Relaxed structures: I-42d CuInTe2(110) on P3121 Te(10-10)

1 cell of CuInTe2(110) on 2 of Te(10-10), with [1-11] along [1-21-3]; the film is strained by +1.7% and −4.1% in the plane and +1.7% along its normal. The learned potential PET-MAD placed the film on the substrate, for up to three pairs of terminations. DFT then relaxed up to 6 Å on each side of the interface, with the rest of the substrate held and the rest of the film rigid, and the same atoms of each slab alone.

The strained slab of I-42d CuInTe2(110) alone (11 Cu, 11 In and 22 Te atoms), relaxed in r2SCAN+rVV10:
44
Lattice="4.4666 5.9503 0 -4.4666 5.9503 0 0 0 36" pbc="T T F"
Te 1.391 6.922 6.591
Te -2.777 6.855 6.679
Cu -0.627 5.727 7.46
In 3.685 5.782 7.46
Cu 1.675 8.035 8.876
Te -0.755 3.728 8.967
In 1.686 2.324 9.085
Te -0.365 9.677 9.279
Te 1.755 6.737 11.128
In -0.623 5.239 11.32
Cu 3.865 5.268 11.316
Te -2.98 6.763 11.455
Te -0.747 9.718 13.386
Cu 1.637 2.277 13.537
In 1.631 8.226 13.534
Te -0.451 3.758 13.685
Te -2.684 6.735 15.62
In 3.868 5.25 15.771
Cu -0.596 5.253 15.765
Te 1.489 6.741 15.918
Te -0.747 3.768 17.851
In 1.631 2.276 17.999
Cu 1.637 8.227 18.002
Te -0.451 9.709 18.15
Te 1.782 6.735 20.085
In -0.599 5.25 20.236
Cu 3.871 5.253 20.23
Te -2.978 6.741 20.383
Te -0.747 9.718 22.316
Cu 1.637 2.277 22.467
In 1.631 8.226 22.464
Te -0.451 3.758 22.615
Te -2.684 6.735 24.55
Cu -0.596 5.247 24.696
In 3.887 5.233 24.692
Te 1.509 6.721 24.856
Te -0.83 3.707 26.733
In 1.584 2.323 26.907
Te -0.433 9.66 27.034
Cu 1.598 7.996 27.121
Cu 3.883 5.737 28.521
In -0.41 5.798 28.512
Te -2.885 6.847 29.318
Te 1.877 6.925 29.437
